Relaxed crystal structures

Bi2MnS4 (P-1), relaxed in PBE:
{"group": "P-1", "cell": {"a": 3.957, "b": 6.624, "c": 13.618, "alpha": 89.39, "beta": 87.68, "gamma": 72.96}, "sites": [["Bi", "2i", 0.1813, 0.0633, 0.6321], ["Bi", "2i", 0.2861, 0.4386, 0.1348], ["Mn", "1a", 0, 0, 0], ["Mn", "1h", 0.5, 0.5, 0.5], ["S", "2i", 0.0938, 0.8508, 0.8318], ["S", "2i", 0.1326, 0.2403, 0.4538], ["S", "2i", 0.3773, 0.2649, 0.957], ["S", "2i", 0.4501, 0.6506, 0.3298]]}

MnS3 (P21/m), relaxed in PBE:
{"group": "P2_1/m", "cell": {"a": 7.32, "b": 3.394, "c": 7.187, "beta": 85.47}, "sites": [["Mn", "2e", 0.189, 0.25, 0.016], ["S", "2e", 0.96, 0.25, 0.8083], ["S", "2e", 0.6708, 0.25, 0.1759], ["S", "2e", 0.3967, 0.25, 0.2391]]}

MnS2 (P-4m2), relaxed in PBE:
{"group": "P-4m2", "cell": {"a": 3.498, "c": 5.916}, "sites": [["Mn", "1a", 0, 0, 0], ["S", "2g", 0, 0.5, 0.2032]]}

Mn2S7 (C2), relaxed in PBE:
{"group": "C2", "cell": {"a": 26.947, "b": 6.592, "c": 11.408, "beta": 102.87}, "sites": [["Mn", "2a", 0, 0, 0], ["Mn", "2a", 0, 0.4937, 0], ["Mn", "2b", 0, 0.4993, 0.5], ["Mn", "2b", 0, 0.9929, 0.5], ["Mn", "4c", 0.0011, 0.2343, 0.2455], ["Mn", "4c", 0.0011, 0.7586, 0.7455], ["S", "4c", 0.0493, 0.243, 0.6109], ["S", "4c", 0.0492, 0.496, 0.3566], ["S", "4c", 0.0492, 0.4969, 0.8566], ["S", "4c", 0.0493, 0.75, 0.1109], ["S", "4c", 0.0527, 0.2481, 0.1091], ["S", "4c", 0.0527, 0.7448, 0.6091], ["S", "4c", 0.0532, 0.9959, 0.8637], ["S", "4c", 0.0532, 0.997, 0.3637], ["S", "4c", 0.1905, 0.3092, 0.8083], ["S", "4c", 0.1906, 0.6582, 0.3077], ["S", "4c", 0.2157, 0.0106, 0.8099], ["S", "4c", 0.2158, 0.9567, 0.3093], ["S", "4c", 0.2423, 0.9751, 0.1514], ["S", "4c", 0.2422, 0.9924, 0.652]]}

MnS4 (P1), relaxed in PBE:
{"group": "P1", "cell": {"a": 5.749, "b": 6.557, "c": 14.999, "alpha": 89.34, "beta": 90.03, "gamma": 90.01}, "sites": [["Mn", "1a", 0.235, 0.125, 0.001], ["Mn", "1a", 0.2348, 0.601, 0.001], ["Mn", "1a", 0.7351, 0.3583, 1.001], ["Mn", "1a", 0.7349, 0.8825, 1.001], ["S", "1a", 0.562, 0.1173, 0.0938], ["S", "1a", 0.5722, 0.6156, 0.0871], ["S", "1a", 0.4079, 0.366, 0.9083], ["S", "1a", 0.3976, 0.8677, 0.9148], ["S", "1a", 0.9079, 0.1222, 0.9082], ["S", "1a", 0.8976, 0.6202, 0.9148], ["S", "1a", 0.062, 0.3611, 0.0938], ["S", "1a", 0.0721, 0.8633, 0.0871], ["S", "1a", 0.5358, 0.3576, 0.4983], ["S", "1a", 0.332, 0.3424, 0.6117], ["S", "1a", 0.2799, 0.6346, 0.6588], ["S", "1a", 0.9608, 0.7391, 0.6141], ["S", "1a", 1.0089, 0.9187, 0.5012], ["S", "1a", 0.9564, 0.7483, 0.3876], ["S", "1a", 0.2737, 0.6474, 0.3406], ["S", "1a", 0.3277, 0.3516, 0.3859]]}

Mn3S14 (P-1), relaxed in PBE:
{"group": "P-1", "cell": {"a": 5.576, "b": 5.74, "c": 17.771, "alpha": 81.83, "beta": 84.26, "gamma": 118.73}, "sites": [["Mn", "1a", 0, 0, 0], ["Mn", "2i", 0.3225, 0.6686, 0.0002], ["S", "2i", 0.2846, -0.0553, 0.0788], ["S", "2i", -0.0481, 0.2721, 0.0801], ["S", "2i", 0.6168, 0.6084, 0.0753], ["S", "2i", 0.2723, 0.4562, 0.4016], ["S", "2i", 0.38, 0.1563, 0.4014], ["S", "2i", 0.6876, 0.226, 0.311], ["S", "2i", 1.0916, 0.5264, 0.3111]]}

Mn3S16 (P-1), relaxed in PBE:
{"group": "P-1", "cell": {"a": 5.892, "b": 5.866, "c": 18.196, "alpha": 97.82, "beta": 76.44, "gamma": 120.78}, "sites": [["Mn", "1a", 0, 0, 0], ["Mn", "2i", 0.3395, 0.6709, 0.0002], ["S", "2i", 0.2777, 0.0017, 0.0748], ["S", "2i", -0.0515, 0.338, 0.0723], ["S", "2i", 0.6158, 0.6698, 0.0744], ["S", "2i", 0.0483, 0.2119, 0.4044], ["S", "2i", 0.3169, 0.3043, 0.3012], ["S", "2i", 0.3422, -0.0393, 0.2721], ["S", "2i", 0.405, 0.8941, 0.3736], ["S", "2i", 0.7208, 0.2469, 0.4038]]}

Mn3S16 (P1), relaxed in PBE:
{"group": "P1", "cell": {"a": 5.699, "b": 5.839, "c": 18.289, "alpha": 85.96, "beta": 85.28, "gamma": 119.06}, "sites": [["Mn", "1a", 0, 0, 0], ["Mn", "1a", 0.326, 0.6684, 0.0003], ["Mn", "1a", 0.6742, 0.3316, -0.0002], ["S", "1a", 0.3018, -0.0296, 0.0737], ["S", "1a", -0.0307, 0.2994, 0.0746], ["S", "1a", 0.634, 0.6336, 0.0711], ["S", "1a", 0.6981, 0.0294, 0.9264], ["S", "1a", 0.0309, 0.7005, 0.9255], ["S", "1a", 0.3664, 0.3664, 0.929], ["S", "1a", 0.4104, 0.64, 0.3789], ["S", "1a", 0.5189, 0.3473, 0.3787], ["S", "1a", 0.807, 0.3865, 0.2939], ["S", "1a", 1.2067, 0.6792, 0.2941], ["S", "1a", 0.7863, 0.4457, 0.6971], ["S", "1a", 0.1358, 0.4366, 0.7138], ["S", "1a", 0.4258, 0.8342, 0.6994], ["S", "1a", 0.5485, 0.9139, 0.5857], ["S", "1a", 0.9153, 0.9217, 0.5685], ["S", "1a", 0.8008, 0.5239, 0.5835]]}
